Relaxed structures: I4/mmm CsAuCl3(001) on I41/a CaWO4(001)

1 cell of CsAuCl3(001) on 2 of CaWO4(001), with [100] along [110]; the film is strained by +0.8% and +0.8% in the plane and +0.0% along its normal. The learned potential PET-MAD placed the film on the substrate, for up to three pairs of terminations. DFT then relaxed up to 6 Å on each side of the interface, with the rest of the substrate held and the rest of the film rigid, and the same atoms of each slab alone.

The interface (10 Au, 14 Ca, 30 Cl, 10 Cs, 56 O and 14 W atoms), relaxed in r2SCAN+rVV10:
134
Lattice="5.2217 5.2217 0 -5.2217 5.2217 0 0 0 60.48" pbc="T T F"
O -0.893 1.166 6.575
O 0.888 4.069 6.575
O -0.893 6.388 6.575
O 0.888 9.291 6.575
W -0.005 0.004 7.56
Ca 2.607 2.612 7.584
W -0.005 5.226 7.56
Ca 2.607 7.833 7.584
O -1.293 4.314 8.459
O 3.929 4.314 8.459
O -3.935 6.133 8.462
O 1.287 6.133 8.462
O -1.254 1.751 9.373
O 1.252 3.473 9.376
O -1.254 6.973 9.373
O 1.252 8.695 9.376
W -0.001 2.611 10.323
Ca -2.612 5.222 10.314
Ca 2.609 5.222 10.314
W -0.001 7.832 10.323
O 0.816 1.363 11.302
O -0.818 3.86 11.302
O 0.816 6.584 11.302
O -0.818 9.082 11.302
O -3.429 3.871 12.187
O 1.793 3.87 12.187
O -1.793 6.573 12.187
O 3.429 6.573 12.187
Ca 0 0 13.165
W -2.611 2.611 13.165
W 2.611 2.611 13.165
Ca 0 5.222 13.165
O 1.351 1.793 14.143
O -1.351 3.429 14.143
O 1.351 7.014 14.143
O -1.351 8.651 14.143
O -3.871 4.404 15.002
O 1.351 4.404 15.002
O -1.351 6.04 15.002
O 3.87 6.04 15.002
Ca 0 2.611 15.979
W -2.611 5.222 15.979
W 2.611 5.222 15.979
Ca 0 7.833 15.979
O -1.793 3.962 16.957
O 3.429 3.962 16.957
O -3.429 6.481 16.957
O 1.793 6.481 16.957
O -0.818 1.26 17.816
O 0.818 3.962 17.816
O -0.818 6.481 17.816
O 0.818 9.184 17.816
W 0 0 18.794
Ca -2.611 2.611 18.794
Ca 2.611 2.611 18.794
W 0 5.222 18.794
O -1.26 4.404 19.772
O 3.962 4.403 19.772
O -3.962 6.04 19.772
O 1.26 6.04 19.772
O -1.239 1.787 20.628
O 1.241 8.659 20.645
O 1.228 3.434 20.657
O -1.229 7.01 20.66
W -0.012 2.602 21.637
Ca -2.593 5.244 21.629
Ca 2.595 5.196 21.619
W 0.01 7.84 21.645
O 0.888 1.365 22.573
O -0.883 3.842 22.609
O 0.9 6.61 22.61
O -0.872 9.087 22.585
O -3.531 3.926 23.435
O 3.553 6.517 23.37
O 1.704 3.906 23.523
O -1.674 6.57 23.507
W 2.606 7.798 24.247
Ca 0.012 0.035 24.327
W -2.575 7.862 24.423
Ca -0.03 5.207 24.498
O -1.494 3.388 25.327
O 1.49 6.933 25.298
O 1.483 1.747 25.4
O -1.413 8.776 25.394
Cl -0.859 5.851 27.376
Cs 1.702 8.53 27.849
Au -0.833 5.838 29.712
Cl -0.84 2.97 29.944
Cl 2.036 5.843 29.933
Cl -3.742 5.889 30.043
Au 4.368 5.861 29.966
Cl -0.879 8.747 30.039
Cl -0.835 5.845 32.034
Cs 1.74 3.265 32.578
Cs 1.751 8.482 32.642
Cl 4.346 5.882 32.964
Cl -0.861 3.527 35.27
Cl -3.232 5.87 35.277
Au -0.874 5.884 35.272
Cl 1.482 5.895 35.276
Au 4.347 5.885 35.273
Cl -0.89 8.238 35.269
Cl 4.348 5.885 37.582
Cs 1.738 3.275 37.967
Cs 1.737 8.497 37.965
Cl -0.876 5.882 38.353
Cl -0.89 3.017 40.659
Cl -3.74 5.895 40.666
Au -0.875 5.885 40.662
Cl 1.99 5.87 40.666
Au 4.347 5.884 40.662
Cl -0.861 8.749 40.66
Cl -0.874 5.885 42.971
Cs 1.737 3.275 43.355
Cs 1.738 8.497 43.356
Cl 4.346 5.882 43.743
Cl -0.861 3.527 46.049
Cl -0.89 8.238 46.048
Cl -3.232 5.87 46.056
Au -0.874 5.884 46.051
Cl 1.482 5.895 46.055
Au 4.347 5.885 46.052
Cl 4.348 5.885 48.361
Cs 1.736 8.495 48.694
Cs 1.739 3.273 48.764
Cl -0.881 5.876 49.231
Cl -0.877 3.009 51.4
Cl -3.748 5.883 51.409
Cl 1.995 5.877 51.401
Au 4.346 5.881 51.418
Cl -0.874 8.751 51.4
Au -0.879 5.881 51.549
Cs 1.735 8.493 53.625
Cl -0.873 5.879 53.862

The strained slab of I4/mmm CsAuCl3(001) alone (10 Au, 30 Cl and 10 Cs atoms), relaxed in r2SCAN+rVV10:
50
Lattice="5.2217 5.2217 0 -5.2217 5.2217 0 0 0 40.32" pbc="T T F"
Cl -0.878 5.884 6.973
Cs 1.732 8.495 7.214
Au -0.877 5.882 9.282
Cl -0.875 2.999 9.434
Cl -3.761 5.888 9.439
Cl 2.008 5.878 9.435
Au 4.345 5.883 9.432
Cl -0.879 8.767 9.441
Cl -0.876 5.881 11.601
Cs 1.733 3.274 12.061
Cs 1.734 8.495 12.13
Cl 4.345 5.884 12.463
Cl -0.863 3.529 14.769
Cl -3.233 5.871 14.775
Au -0.876 5.885 14.771
Cl 1.481 5.897 14.775
Au 4.345 5.887 14.771
Cl -0.892 8.24 14.768
Cl 4.346 5.886 17.081
Cs 1.737 3.277 17.466
Cs 1.736 8.499 17.464
Cl -0.877 5.884 17.852
Cl -0.892 3.018 20.158
Cl -3.741 5.897 20.165
Au -0.876 5.887 20.161
Cl 1.989 5.871 20.165
Au 4.346 5.885 20.161
Cl -0.863 8.751 20.159
Cl -0.875 5.886 22.47
Cs 1.736 3.277 22.854
Cs 1.737 8.499 22.855
Cl 4.345 5.884 23.241
Cl -0.863 3.529 25.548
Cl -0.892 8.24 25.547
Cl -3.233 5.871 25.555
Au -0.876 5.885 25.55
Cl 1.481 5.897 25.554
Au 4.345 5.887 25.55
Cl 4.346 5.886 27.86
Cs 1.735 8.497 28.193
Cs 1.738 3.275 28.263
Cl -0.883 5.878 28.73
Cl -0.879 3.011 30.899
Cl -3.749 5.885 30.908
Cl 1.994 5.879 30.9
Au 4.344 5.882 30.917
Cl -0.875 8.753 30.899
Au -0.881 5.883 31.048
Cs 1.734 8.495 33.124
Cl -0.874 5.881 33.361
